Relaxed structures: Fm-3m NbN(100) on P63/mmc MoS2(0001)

7 cells of NbN(100) on 8 of MoS2(0001), with [011] along [11-20]; the film is strained by +1.9% and +0.9% in the plane and −0.2% along its normal. The learned potential PET-MAD placed the film on the substrate, for up to three pairs of terminations. DFT then relaxed up to 6 Å on each side of the interface, with the rest of the substrate held and the rest of the film rigid, and the same atoms of each slab alone.

The strained slab of Fm-3m NbN(100) alone (42 N and 42 Nb atoms), relaxed in r2SCAN+rVV10:
84
Lattice="3.1748 0 0 0 21.9954 0 0 0 25.6" pbc="T T F"
N 0.723 0.401 7.166
N 0.726 3.537 7.166
N 0.724 6.678 7.173
N 0.726 9.818 7.17
N 0.729 12.961 7.175
N 0.725 16.108 7.175
N 0.719 19.254 7.175
Nb 2.334 1.973 7.494
Nb 2.332 5.109 7.497
Nb 2.33 8.252 7.497
Nb 2.338 11.391 7.498
Nb 2.341 14.537 7.499
Nb 2.329 17.685 7.499
Nb 2.324 20.832 7.497
Nb 0.554 0.367 9.455
Nb 0.552 3.52 9.455
Nb 0.55 6.661 9.459
Nb 0.546 9.807 9.457
Nb 0.54 12.948 9.458
Nb 0.541 16.084 9.457
Nb 0.549 19.224 9.459
N 2.144 1.944 9.583
N 2.142 5.09 9.587
N 2.138 8.234 9.587
N 2.133 11.377 9.588
N 2.131 14.517 9.59
N 2.135 17.654 9.589
N 2.141 20.793 9.588
N 0.732 0.397 11.655
N 0.733 3.536 11.655
N 0.733 6.677 11.658
N 0.732 9.819 11.656
N 0.728 12.963 11.658
N 0.73 16.106 11.656
N 0.73 19.249 11.659
Nb 2.355 1.967 11.814
Nb 2.356 5.106 11.815
Nb 2.355 8.25 11.813
Nb 2.353 11.388 11.812
Nb 2.351 14.538 11.812
Nb 2.353 17.675 11.813
Nb 2.354 20.824 11.815
Nb 0.356 0.37 13.889
N 1.943 1.941 13.889
Nb 0.356 3.512 13.889
N 1.943 5.083 13.889
Nb 0.356 6.654 13.889
N 1.943 8.225 13.889
Nb 0.356 9.796 13.889
N 1.943 11.367 13.889
Nb 0.356 12.938 13.889
N 1.943 14.51 13.889
Nb 0.356 16.081 13.889
N 1.943 17.652 13.889
Nb 0.356 19.223 13.889
N 1.943 20.794 13.889
N 0.361 0.376 16.046
N 0.361 3.518 16.046
N 0.361 6.66 16.046
N 0.361 9.802 16.046
N 0.361 12.944 16.046
N 0.361 16.087 16.046
N 0.361 19.229 16.046
Nb 1.947 1.945 16.214
Nb 1.947 5.087 16.214
Nb 1.947 8.229 16.214
Nb 1.947 11.371 16.214
Nb 1.947 14.514 16.214
Nb 1.947 17.656 16.214
Nb 1.947 20.798 16.214
Nb 0.36 0.373 18.134
Nb 0.36 3.515 18.134
Nb 0.36 6.658 18.134
Nb 0.36 9.8 18.134
Nb 0.36 12.942 18.134
Nb 0.36 16.084 18.134
Nb 0.36 19.227 18.134
N 1.951 1.946 18.403
N 1.951 5.088 18.403
N 1.951 8.23 18.403
N 1.951 11.373 18.403
N 1.951 14.515 18.403
N 1.951 17.657 18.403
N 1.951 20.799 18.403
